Relaxed structures from a DFT study of these cases:
- an O vacancy with added 2 H near the interface of amorphous HfO2 on amorphous InGaZnO4
- an O vacancy near the interface of amorphous HfO2 on amorphous InGaZnO4

They can include metastable forms and reference structures, such as a clean host or a free molecule. Learned potentials proposed many of the starting structures, and made any amorphous part.

A periodic cell (Ga20H2Hf40In20O159Zn20, charge +2), relaxed in r2SCAN:
261
Lattice="11 0 0 0 11 0 0 0 26.3517" pbc="T T T"
O 7.874 1.032 0.05
O 6.06 8.386 0.104
In 1.724 9.288 0.264
O 4.398 5.685 0.437
O 5.176 0.076 0.466
Ga 0.856 4.334 0.719
O 3.451 8.25 0.669
In 9.514 2.166 0.902
O 10.35 5.576 0.866
Zn 5.226 2.019 1.002
O 0.212 7.942 1.131
O 7.622 9.78 1.53
Zn 6.977 7.501 1.604
O 7.178 5.432 1.692
In 4.84 9.566 1.833
In 1.873 1.042 1.915
In 9.691 9.563 1.867
O 0.74 10.287 1.859
O 0.745 2.844 1.987
O 1.836 5.371 1.981
Zn 7.259 0.597 2.067
O 3.65 2.157 2.193
Ga 8.992 5.515 2.237
In 3.643 6.593 2.201
O 6.622 2.43 2.343
O 8.788 7.465 2.299
Ga 0.666 6.778 2.501
O 9.248 0.858 2.646
O 9.219 3.667 2.649
O 5.357 7.748 2.785
O 3.2 10.45 2.835
Zn 2.944 3.775 2.904
Zn 6.181 4.215 2.902
O 2.001 7.837 3.144
O 5.842 10.869 3.405
O 4.498 4.897 3.47
O 10.454 5.938 3.642
Ga 1.617 9.625 3.588
Zn 4.224 0.947 3.713
Zn 8.134 2.455 3.839
In 0.098 3.853 3.79
O 10.329 9.307 3.937
O 1.223 0.634 4.093
O 7.66 6.012 4.523
In 9.111 7.626 4.51
In 10.186 0.398 4.589
O 1.988 4.01 4.59
In 5.784 7.201 4.754
Ga 6.831 10.403 4.855
O 6.768 3.292 5.017
O 3.675 6.843 4.984
O 7.281 8.674 5.006
O 8.163 0.707 5.231
O 10.199 2.642 5.196
O 3.734 1.761 5.386
O 2.058 9.461 5.455
In 3.64 4.823 5.555
Ga 7.265 4.83 5.875
In 2.011 0.67 6.087
Zn 5.423 2.199 6.05
Ga 2.998 8.04 6.151
O 5.974 0.13 6.342
O 5.641 5.611 6.327
O 9.915 7.568 6.463
O 10.953 10.793 6.501
O 4.751 8.512 6.741
Zn 0.385 8.853 6.734
Ga 10.634 3.081 6.929
Ga 7.727 1.031 7.078
O 0.088 4.795 7.378
O 8.349 4.933 7.373
O 1.81 7.492 7.431
Ga 9.786 6.125 7.537
Ga 4.862 10.191 7.476
O 0.986 1.958 7.639
O 3.263 4.532 7.586
O 6.453 2.311 7.698
Zn 5.568 6.989 7.705
O 3.139 10.809 7.718
O 9.184 2.216 7.772
Zn 1.728 5.659 8.067
O 8.447 10.657 8.087
In 10.389 0.45 8.446
O 7.218 7.273 8.681
O 0.587 9.608 8.842
In 7.802 3.535 8.905
O 5.737 10.466 9.054
Zn 2.002 2.342 9.19
O 4.511 6.487 9.245
In 7.565 9.211 9.212
Ga 2.365 10.062 9.241
Ga 4.173 4.588 9.261
O 10.36 6.67 9.274
Zn 5.489 1.47 9.41
O 3.915 2.736 9.577
O 3.626 8.943 9.948
Ga 10.931 8.339 10.014
O 6.126 4.563 10.051
O 2.417 5.436 10.113
O 2.139 0.504 10.329
O 7.161 2.045 10.26
O 10.049 0.946 10.442
In 6.294 6.661 10.529
Ga 3.152 7.19 10.518
O 9.02 4.035 10.594
O 9.277 8.963 10.564
Ga 9.693 5.736 10.737
O 1.282 2.817 10.969
O 6.468 8.78 11.009
Ga 4.927 9.908 11
O 1.401 7.94 11.075
O 5.09 0.73 11.288
In 8.228 0.684 11.333
H 8.395 6.507 11.27
Zn 0.614 0.57 11.552
In 3.395 1.85 11.59
Ga 1.742 4.461 11.631
Zn 6.793 3.378 11.701
O 0.031 5.26 11.901
O 4.541 6.758 11.879
O 3.503 3.928 12.163
In 9.971 3.208 12.349
O 0.146 9.893 12.545
In 8.786 8.612 12.585
O 4.258 9.451 12.68
O 7.991 2.191 12.862
Ga 4.508 5.225 12.882
Ga 1.083 8.332 12.954
O 7.952 10.51 12.993
O 10.854 1.554 13.2
O 6.229 4.535 13.153
O 7.27 7.383 13.243
Zn 5.558 8.211 13.275
O 2.695 1.014 13.362
O 2.038 6.706 13.436
O 10.403 7.479 13.382
O 1.204 3.937 13.605
Zn 7.833 5.7 13.833
O 9.448 4.567 13.946
Zn 10.416 10.777 14.024
Hf 0.268 5.731 14.129
Zn 3.411 10.31 14.131
Hf 1.487 2.152 14.467
Hf 7.432 1.008 14.571
O 4.293 5.534 14.713
O 1.884 8.879 14.708
O 5.697 2.287 15.034
O 4.755 8.29 15.108
Hf 3.05 7.163 15.234
O 8.995 10.851 15.341
Hf 5.688 4.25 15.43
O 0.715 0.315 15.542
O 8.482 2.314 15.704
O 7.407 5.148 15.69
O 6.121 10.862 15.659
O 1.691 5.717 15.829
O 2.918 2.64 15.86
O 0.116 2.761 15.939
O 10.223 6.011 15.901
H 8.229 9.438 15.878
O 3.429 10.705 16.056
Hf 9.299 4.2 16.157
O 7.843 8.708 16.428
Hf 4.57 1.274 16.5
Hf 10.018 1.129 16.59
Hf 5.806 9.019 16.668
Hf 1.406 9.742 16.693
O 2.605 7.934 17.142
O 10.917 8.274 17.133
O 5.447 4.091 17.362
O 5.693 7.146 17.369
Hf 1.803 3.358 17.507
Hf 0.627 6.392 17.452
O 10.935 4.345 17.619
O 8.393 4.466 17.901
O 10.479 10.601 17.86
O 5.802 1.323 18.066
Hf 6.839 5.806 18.235
Hf 9.156 8.802 18.164
O 9.369 1.992 18.296
O 3.447 2.24 18.279
O 2.254 10.346 18.354
O 5.139 9.689 18.491
O 2.13 5.16 18.558
O 1.006 2.061 18.738
O 8.006 10.413 18.652
O 8.155 7.196 18.941
Hf 3.419 8.612 19.123
Hf 5.173 3.102 19.22
Hf 9.88 3.801 19.304
O 10.588 6.081 19.302
Hf 9.623 0.489 19.676
Hf 2.514 0.886 19.719
O 5.758 5.185 19.726
O 1.581 7.795 19.687
Hf 6.32 0.175 19.792
O 9.959 8.827 20.021
O 6.835 2.429 20.17
O 4.533 1.225 20.384
O 8.537 4.809 20.411
Hf 1.395 5.782 20.4
O 0.45 0.16 20.621
O 4.237 7.533 20.579
O 2.963 9.932 20.638
O 9.635 2.276 20.79
O 4.099 3.766 20.817
O 0.423 4.062 20.762
Hf 9.265 6.685 20.869
O 8.1 0.179 20.994
Hf 0.712 9.127 21.126
O 2.236 1.968 21.445
O 5.972 9.87 21.437
Hf 4.654 5.665 21.606
Hf 7.586 3.5 21.729
O 0.141 6.988 21.761
O 7.89 7.788 21.801
Hf 0.35 2.26 21.922
O 2.545 5.919 22.009
O 6.508 5.149 22.267
Hf 4.171 9.193 22.3
Hf 4.121 2.302 22.361
Hf 7.899 9.733 22.413
O 2.076 8.659 22.607
O 10.082 9.507 22.58
O 8.958 5.56 22.782
O 4.026 0.185 22.853
O 6.171 2.408 22.855
O 5.075 7.346 23.055
O 4.146 4.262 23.227
O 8.72 2.861 23.287
O 0.573 0.806 23.46
O 0.421 3.402 23.544
Hf 7.25 6.668 23.522
Hf 1.528 6.935 23.489
O 8.509 0.058 24.022
O 7.245 8.71 24.099
O 3.26 2.086 24.315
Hf 9.668 4.419 24.371
Hf 10.389 10.399 24.412
O 3.975 9.229 24.501
O 6.114 0.285 24.561
Hf 7.288 1.984 24.592
O 0.092 5.997 24.609
O 2.956 6.316 24.718
Hf 4.116 0.21 24.892
O 5.905 5.824 24.874
O 0.61 8.601 24.898
Hf 1.191 2.037 25.021
Hf 3.985 4.326 25.196
O 8.511 6.297 25.191
Hf 4.6 7.391 25.325
O 8.219 3.592 25.632
O 5.562 3.042 25.721
Hf 7.266 10.003 25.786
O 10.783 0.775 25.935
O 10.729 3.315 25.925
Hf 10.147 7.252 25.878
O 9.289 9.218 25.911
O 2.245 3.669 26.017
O 2.368 0.354 26.116
Zn 6.828 4.81 26.258

A periodic cell (Ga20H2Hf40In20O159Zn20), relaxed in r2SCAN:
261
Lattice="11 0 0 0 11 0 0 0 26.3517" pbc="T T T"
O 7.818 1.047 0.056
O 6.033 8.392 0.117
In 1.713 9.315 0.225
O 5.155 0.083 0.445
O 4.371 5.708 0.428
Ga 0.87 4.348 0.713
O 3.427 8.268 0.666
In 9.474 2.189 0.87
O 10.368 5.605 0.875
Zn 5.249 2.02 1.008
O 0.201 7.969 1.116
O 7.602 9.79 1.538
Zn 6.964 7.525 1.631
O 7.164 5.44 1.733
In 4.841 9.577 1.825
O 0.748 10.302 1.839
In 1.878 1.06 1.904
In 9.686 9.593 1.857
O 0.778 2.87 1.986
O 1.84 5.385 1.984
Zn 7.273 0.611 2.107
O 3.663 2.171 2.196
Ga 8.995 5.522 2.22
In 3.647 6.609 2.208
O 8.779 7.468 2.312
O 6.627 2.439 2.371
Ga 0.652 6.79 2.478
O 9.269 0.847 2.614
O 9.225 3.672 2.622
O 5.348 7.767 2.816
O 3.204 10.476 2.811
Zn 2.959 3.787 2.911
Zn 6.194 4.218 2.98
O 1.989 7.838 3.143
O 5.832 10.882 3.412
O 4.491 4.914 3.495
O 10.449 5.939 3.63
Ga 1.633 9.637 3.563
Zn 4.222 0.967 3.723
In 0.107 3.865 3.774
Zn 8.176 2.496 3.887
O 10.329 9.307 3.917
O 1.222 0.65 4.081
In 9.107 7.622 4.52
In 10.196 0.377 4.586
O 1.994 4 4.598
O 7.626 6.02 4.621
In 5.792 7.204 4.809
Ga 6.814 10.403 4.864
O 6.766 3.336 5.029
O 3.694 6.873 4.993
O 7.284 8.683 4.979
O 10.136 2.642 5.131
O 8.166 0.7 5.212
O 3.769 1.754 5.426
O 2.149 9.512 5.402
In 3.594 4.874 5.589
Ga 7.23 4.841 5.996
In 2.042 0.615 6.08
Zn 5.489 2.171 6.058
Ga 3.027 8.091 6.149
O 5.979 0.109 6.363
O 5.588 5.609 6.441
O 9.945 7.535 6.439
O 10.985 10.751 6.5
O 4.756 8.54 6.79
Zn 0.384 8.83 6.799
Ga 10.635 3.067 6.86
Ga 7.795 0.98 7.08
O 0.177 4.763 7.264
O 8.431 4.863 7.396
O 1.808 7.507 7.353
O 1.034 1.965 7.502
Ga 9.857 6.074 7.499
Ga 4.847 10.223 7.535
O 3.17 4.551 7.648
O 6.575 2.283 7.686
O 9.28 2.141 7.767
O 3.111 10.79 7.787
Zn 5.548 7.065 7.851
O 8.525 10.592 8.022
Zn 1.65 5.819 8.287
In 10.475 0.394 8.474
Zn 2.277 2.93 8.529
O 7.298 7.416 8.526
O 0.647 9.529 8.87
In 7.986 3.417 9.012
Ga 4.43 4.662 9.149
O 5.708 10.592 9.095
O 10.57 6.525 9.21
In 7.633 9.263 9.272
Zn 5.573 1.594 9.366
O 3.982 2.816 9.446
O 4.507 6.507 9.352
Ga 2.396 10.076 9.381
O 6.25 4.54 9.606
Ga 0.033 8.186 10.027
O 3.767 9.095 10.144
O 2.249 5.774 10.173
H 0.305 3.039 10.286
O 1.954 0.516 10.401
O 7.207 2.054 10.388
O 1.269 3.201 10.373
In 7.107 6.309 10.405
O 10.002 0.722 10.455
O 9.537 3.703 10.496
O 9.341 8.64 10.562
Ga 9.593 5.605 10.667
Ga 3.309 7.294 10.67
Ga 5.132 10.21 11.09
O 1.477 8.153 11.182
O 7.012 9.863 11.166
H 6.335 7.57 11.284
O 5.015 1.104 11.381
In 3.134 1.96 11.36
In 8.206 0.574 11.459
Zn 0.491 0.338 11.648
Ga 1.584 4.701 11.559
O 3.324 4 11.922
Zn 6.224 2.708 12.011
O 10.899 5.449 11.958
O 4.279 6.87 12.239
In 9.576 3.192 12.572
In 8.841 8.661 12.592
O 10.967 9.817 12.713
Ga 4.362 5.165 12.841
O 4.686 9.686 12.794
O 7.802 2.061 13.045
Ga 1.01 8.3 13.032
O 10.761 1.57 13.147
O 5.917 4.225 13.121
O 2.583 1.029 13.202
Zn 5.602 8.078 13.289
O 8.339 10.593 13.348
O 1.17 3.913 13.437
O 1.902 6.626 13.475
O 10.348 7.488 13.624
O 7.427 7.606 13.615
Zn 3.434 10.391 14.012
O 9.464 4.474 14.15
Hf 0.15 5.673 14.152
Zn 10.236 10.832 14.156
Hf 1.426 2.171 14.369
O 2.011 8.888 14.603
O 4.19 5.393 14.737
Hf 7.5 0.898 14.837
O 5.736 2.243 15.154
Zn 8.321 7.016 15.179
Hf 3.021 7.054 15.171
O 4.796 8.103 15.195
Hf 5.751 4.255 15.306
O 0.703 0.31 15.534
O 8.517 2.352 15.833
O 2.884 2.606 15.779
O 7.326 5.354 15.824
O 1.539 5.647 15.832
O 6.075 10.809 15.788
O 9.011 10.872 15.76
O 0.165 2.82 15.894
O 10.016 6.146 15.976
O 3.404 10.708 15.958
Hf 9.199 4.228 16.245
Hf 4.518 1.285 16.507
O 7.661 8.242 16.636
Hf 1.482 9.724 16.576
Hf 5.814 8.988 16.689
Hf 10.15 1.194 16.768
O 2.497 7.826 17.045
O 10.894 8.345 17.073
O 5.381 4.203 17.293
Hf 1.757 3.371 17.385
Hf 0.604 6.469 17.472
O 10.846 4.347 17.62
O 5.186 7.346 17.845
O 5.798 1.425 18.047
O 8.277 4.519 18.014
O 10.435 10.61 18.013
Hf 9.085 8.859 18.079
O 3.415 2.288 18.24
Hf 6.705 5.955 18.152
O 2.308 10.253 18.267
O 0.978 1.883 18.423
O 9.302 2.003 18.412
O 2.087 5.159 18.519
O 5.093 9.844 18.486
O 7.916 10.386 18.656
O 8.107 7.193 19.015
Hf 3.556 8.46 18.973
Hf 5.164 3.174 19.135
Hf 9.802 3.832 19.339
O 10.566 6.081 19.302
Hf 2.492 0.82 19.626
O 1.617 7.743 19.576
Hf 9.568 0.46 19.737
O 5.81 5.205 19.703
Hf 6.245 0.204 19.755
O 9.942 8.793 19.978
O 6.782 2.463 20.162
O 4.481 1.232 20.338
Hf 1.374 5.747 20.363
O 0.454 0.161 20.599
O 8.596 4.824 20.561
O 4.216 7.531 20.61
O 2.932 9.879 20.561
O 0.458 3.991 20.676
O 4.098 3.803 20.777
Hf 9.221 6.776 20.834
O 9.617 2.263 20.856
O 8.012 0.197 21.002
Hf 0.773 9.09 20.988
O 2.22 1.964 21.335
O 5.912 9.878 21.425
Hf 4.637 5.675 21.602
Hf 7.51 3.499 21.717
O 0.145 7.013 21.708
O 7.824 7.823 21.816
Hf 0.355 2.238 21.896
O 2.513 5.917 21.99
Hf 4.126 9.196 22.24
Hf 4.075 2.304 22.297
O 6.487 5.17 22.277
Hf 7.833 9.764 22.423
O 10 9.547 22.549
O 2.028 8.675 22.569
O 3.975 0.191 22.814
O 6.106 2.399 22.852
O 8.949 5.683 22.879
O 5.039 7.365 23.066
O 4.115 4.27 23.204
O 8.626 2.926 23.311
O 0.572 0.807 23.447
O 0.361 3.402 23.517
Hf 7.233 6.696 23.535
Hf 1.494 6.951 23.451
O 8.47 0.09 24.033
O 7.216 8.725 24.126
O 3.21 2.093 24.258
Hf 9.638 4.438 24.37
Hf 10.356 10.409 24.363
O 6.08 0.285 24.537
O 3.916 9.249 24.494
Hf 7.225 2.011 24.602
O 0.067 6.024 24.604
O 2.926 6.34 24.697
Hf 4.083 0.229 24.85
O 5.871 5.823 24.871
O 0.581 8.627 24.873
Hf 1.163 2.054 25.007
Hf 3.987 4.346 25.174
O 8.458 6.315 25.284
Hf 4.565 7.415 25.31
O 5.532 3.028 25.699
O 8.209 3.596 25.678
Hf 7.235 10.025 25.794
O 10.741 0.807 25.906
O 10.728 3.35 25.926
Hf 10.126 7.276 25.875
O 9.269 9.244 25.91
O 2.246 3.682 25.995
O 2.344 0.392 26.098
Zn 6.861 4.892 26.265

A periodic cell (Ga20H2Hf40In20O159Zn20, charge +2), relaxed in r2SCAN:
261
Lattice="11 0 0 0 11 0 0 0 26.3517" pbc="T T T"
O 7.824 1.051 0.058
O 6.02 8.411 0.106
In 1.694 9.331 0.226
O 4.363 5.708 0.424
O 5.144 0.1 0.46
Ga 0.856 4.35 0.716
O 3.41 8.281 0.659
In 9.479 2.184 0.867
O 10.37 5.619 0.886
Zn 5.218 2.033 0.998
O 0.18 7.982 1.127
O 7.598 9.787 1.536
Zn 6.946 7.516 1.592
O 7.148 5.441 1.699
In 4.821 9.583 1.82
In 1.869 1.064 1.904
In 9.672 9.58 1.857
O 0.729 10.309 1.855
O 0.754 2.866 1.99
O 1.823 5.378 2.002
Zn 7.244 0.606 2.09
O 3.646 2.184 2.214
Ga 8.975 5.523 2.209
In 3.61 6.621 2.165
O 8.745 7.46 2.323
O 6.59 2.434 2.379
Ga 0.627 6.79 2.483
O 9.229 0.875 2.639
O 9.206 3.681 2.611
O 5.32 7.756 2.786
O 3.189 10.476 2.833
Zn 2.937 3.804 2.917
Zn 6.153 4.223 2.901
O 1.973 7.833 3.151
O 5.823 10.868 3.424
O 4.492 4.933 3.513
O 10.431 5.945 3.647
Ga 1.617 9.632 3.562
Zn 4.22 0.971 3.72
Zn 8.142 2.487 3.843
In 0.081 3.866 3.769
O 10.287 9.297 3.933
O 1.19 0.633 4.091
In 9.068 7.612 4.515
In 10.157 0.376 4.578
O 1.968 3.994 4.616
O 7.617 5.981 4.609
In 5.757 7.133 4.733
Ga 6.792 10.37 4.876
O 3.665 6.851 5.046
O 7.222 8.634 5.032
O 10.102 2.656 5.138
O 6.77 3.277 5.059
O 8.142 0.662 5.241
O 3.729 1.75 5.429
O 2.077 9.477 5.436
In 3.589 4.835 5.589
Zn 5.452 2.157 6.044
Ga 7.213 4.801 5.97
In 2.001 0.604 6.063
Ga 2.989 8.072 6.181
O 5.956 0.102 6.378
O 5.581 5.582 6.429
O 9.863 7.545 6.482
O 10.929 10.758 6.507
Zn 0.338 8.838 6.743
Ga 10.578 3.058 6.863
O 4.702 8.527 6.855
Ga 7.747 0.991 7.081
O 0.09 4.76 7.322
O 1.754 7.506 7.403
O 0.962 1.946 7.507
O 8.304 4.93 7.475
Ga 9.786 6.071 7.514
Ga 4.826 10.219 7.543
O 6.503 2.289 7.704
O 3.138 4.5 7.667
O 9.207 2.176 7.791
Zn 5.554 7.02 7.767
O 3.103 10.842 7.789
O 8.477 10.602 8.054
Zn 1.634 5.754 8.176
In 10.419 0.415 8.474
Zn 2.281 2.812 8.478
O 7.096 7.351 8.908
O 0.624 9.571 8.861
In 7.846 3.446 9.01
O 5.698 10.548 9.113
Ga 4.209 4.615 9.319
O 4.53 6.494 9.326
O 10.395 6.575 9.263
In 7.618 9.262 9.288
Ga 2.372 10.109 9.348
Zn 5.527 1.536 9.357
O 3.919 2.724 9.449
O 6.073 4.434 9.924
Ga 0.018 8.243 9.998
O 2.33 5.668 10.09
O 3.726 9.078 10.1
O 7.191 1.975 10.339
O 1.948 0.497 10.433
H 0.386 2.784 10.379
O 1.284 3.148 10.404
O 9.957 0.835 10.468
O 9.206 3.926 10.599
In 6.354 6.379 10.614
Ga 3.246 7.302 10.589
O 9.358 8.749 10.574
Ga 9.665 5.689 10.737
O 1.478 8.073 11.131
Ga 5.063 10.169 11.094
O 6.903 9.665 11.22
H 8.228 6.335 11.256
In 8.119 0.491 11.429
O 5.02 1.047 11.384
In 3.152 1.93 11.387
Zn 0.449 0.363 11.63
Ga 1.632 4.65 11.556
O 3.432 4.05 11.814
Zn 6.241 2.806 11.9
O 0.004 5.482 11.931
O 4.693 6.799 11.933
In 9.482 3.144 12.585
In 8.954 8.673 12.624
O 0.027 9.818 12.703
O 4.534 9.591 12.773
Ga 4.378 5.195 12.871
O 7.74 2.023 12.995
Ga 1.1 8.307 13.02
O 10.789 1.616 13.126
O 5.946 4.255 13.109
O 2.616 1.053 13.226
O 8.355 10.579 13.308
O 1.306 3.943 13.412
O 2.105 6.66 13.398
O 7.46 7.564 13.5
Zn 5.725 8.304 13.462
O 10.452 7.471 13.57
O 9.559 4.499 14.089
Hf 0.247 5.671 14.129
Zn 3.413 10.414 14.066
Zn 10.273 10.87 14.135
Hf 1.459 2.194 14.386
O 2.003 8.885 14.637
O 4.25 5.48 14.712
Hf 7.488 0.926 14.821
O 5.744 2.262 15.157
Zn 8.318 7.003 15.151
Hf 3.068 7.129 15.229
O 4.848 8.171 15.244
Hf 5.775 4.267 15.313
O 0.721 0.344 15.51
O 7.374 5.339 15.746
O 9.02 10.909 15.702
O 8.528 2.391 15.766
O 2.904 2.652 15.782
O 1.586 5.713 15.797
O 6.074 10.811 15.752
O 0.175 2.855 15.873
O 10.059 6.154 15.914
O 3.381 10.75 15.981
Hf 9.235 4.255 16.216
Hf 4.52 1.308 16.517
O 7.712 8.243 16.588
Hf 1.437 9.762 16.634
Hf 10.15 1.222 16.731
Hf 5.885 9.03 16.771
O 2.507 7.873 17.078
O 10.896 8.337 17.07
O 5.412 4.237 17.292
Hf 1.775 3.386 17.407
Hf 0.619 6.477 17.47
O 10.869 4.376 17.603
O 5.223 7.363 17.84
O 10.482 10.621 17.947
O 5.811 1.438 18.041
O 8.303 4.546 17.972
Hf 9.103 8.848 18.086
O 3.429 2.304 18.24
Hf 6.714 5.957 18.18
O 2.31 10.282 18.29
O 0.981 1.915 18.436
O 9.303 2.011 18.37
O 2.1 5.184 18.509
O 5.108 9.866 18.515
O 7.917 10.382 18.596
O 8.111 7.212 19.013
Hf 3.555 8.49 19.002
Hf 5.176 3.183 19.147
Hf 9.815 3.837 19.321
O 10.572 6.109 19.287
Hf 2.509 0.84 19.65
O 1.624 7.767 19.591
Hf 9.606 0.464 19.705
O 5.824 5.21 19.718
Hf 6.269 0.229 19.764
O 9.952 8.838 19.968
O 6.797 2.473 20.163
O 4.498 1.252 20.34
Hf 1.38 5.772 20.366
O 8.597 4.829 20.528
O 0.475 0.174 20.584
O 4.229 7.543 20.613
O 2.954 9.901 20.572
O 0.455 4.018 20.666
O 9.646 2.26 20.811
O 4.107 3.816 20.779
Hf 9.229 6.77 20.841
O 8.052 0.186 20.958
Hf 0.772 9.111 21.009
O 2.226 1.988 21.346
O 5.932 9.91 21.434
Hf 4.635 5.69 21.616
Hf 7.513 3.528 21.72
O 0.146 7.024 21.706
O 7.838 7.832 21.809
Hf 0.357 2.259 21.896
O 2.515 5.93 21.991
Hf 4.084 2.322 22.309
O 6.488 5.187 22.282
Hf 4.137 9.22 22.253
Hf 7.85 9.771 22.408
O 10.026 9.557 22.542
O 2.041 8.685 22.573
O 3.981 0.214 22.822
O 6.119 2.415 22.853
O 8.95 5.68 22.853
O 5.043 7.382 23.07
O 4.117 4.283 23.205
O 8.653 2.925 23.28
O 0.573 0.824 23.443
O 0.376 3.421 23.516
Hf 7.239 6.71 23.537
Hf 1.497 6.963 23.455
O 8.476 0.109 24.016
O 7.23 8.741 24.114
O 3.22 2.114 24.274
Hf 9.646 4.444 24.355
Hf 10.36 10.422 24.36
O 3.923 9.265 24.491
O 6.081 0.297 24.55
Hf 7.25 2.006 24.584
O 0.07 6.03 24.601
O 2.924 6.345 24.697
Hf 4.085 0.242 24.859
O 5.874 5.845 24.869
O 0.581 8.634 24.873
Hf 1.164 2.067 25.006
Hf 3.974 4.349 25.176
O 8.469 6.323 25.265
Hf 4.561 7.424 25.296
O 8.211 3.597 25.647
O 5.536 3.055 25.711
Hf 7.239 10.029 25.788
O 10.748 0.812 25.908
O 10.721 3.357 25.922
Hf 10.128 7.284 25.867
O 9.269 9.254 25.904
O 2.24 3.687 26.009
O 2.343 0.4 26.108
Zn 6.837 4.856 26.239
